Relaxed structures: Fm-3m LaBi(100) on Fm-3m CaO(100)

1 cell of LaBi(100) on 2 of CaO(100), with [01-1] along [001]; the film is strained by +2.2% and +2.2% in the plane and −0.4% along its normal. The learned potential PET-MAD placed the film on the substrate, for up to three pairs of terminations. DFT then relaxed up to 6 Å on each side of the interface, with the rest of the substrate held and the rest of the film rigid, and the same atoms of each slab alone.

The interface (4 Bi, 16 Ca, 4 La and 16 O atoms), relaxed in r2SCAN+rVV10:
40
Lattice="3.3892 3.3892 0 -3.3892 3.3892 0 0 0 43.2" pbc="T T F"
O -0.001 3.386 6.827
Ca -1.694 5.081 6.796
Ca 1.695 5.081 6.796
O -0.001 6.775 6.827
O 1.694 1.694 9.172
Ca -3.388 3.388 9.162
Ca 0.001 3.388 9.162
O 1.694 5.084 9.172
O 0 0 11.554
Ca -1.695 1.695 11.554
Ca 1.695 1.695 11.554
O 0 3.389 11.554
Ca 0 0 13.95
O -1.695 1.695 13.95
O 1.695 1.695 13.95
Ca 0 3.389 13.95
O 0 0 16.347
Ca -1.695 1.695 16.347
Ca 1.695 1.695 16.347
O 0 3.389 16.347
Ca 0 0 18.744
O -1.695 1.695 18.744
O 1.695 1.695 18.744
Ca 0 3.389 18.744
O 0 0 21.15
Ca -1.694 1.695 21.123
Ca 1.695 1.695 21.114
O 0 3.389 21.15
O 1.695 1.695 23.287
Ca 0.001 0 23.596
Ca 0.001 3.389 23.596
O -1.694 1.694 23.946
Bi -1.693 5.083 26.445
La -1.694 1.694 26.493
Bi -1.693 1.693 29.834
La -1.693 5.082 29.82
Bi -1.695 5.081 33.089
La -1.691 1.693 33.165
La 1.694 1.696 36.277
Bi -1.692 1.696 36.431

The strained slab of Fm-3m LaBi(100) alone (4 Bi and 4 La atoms), relaxed in r2SCAN+rVV10:
8
Lattice="3.3892 3.3892 0 -3.3892 3.3892 0 0 0 23.04" pbc="T T F"
Bi 1.694 1.697 6.534
La -1.695 1.696 6.698
La -1.694 5.082 9.85
Bi 1.695 5.082 9.919
Bi -1.695 5.076 13.146
La 1.698 5.076 13.222
La -1.695 5.08 16.335
Bi 1.697 5.08 16.489
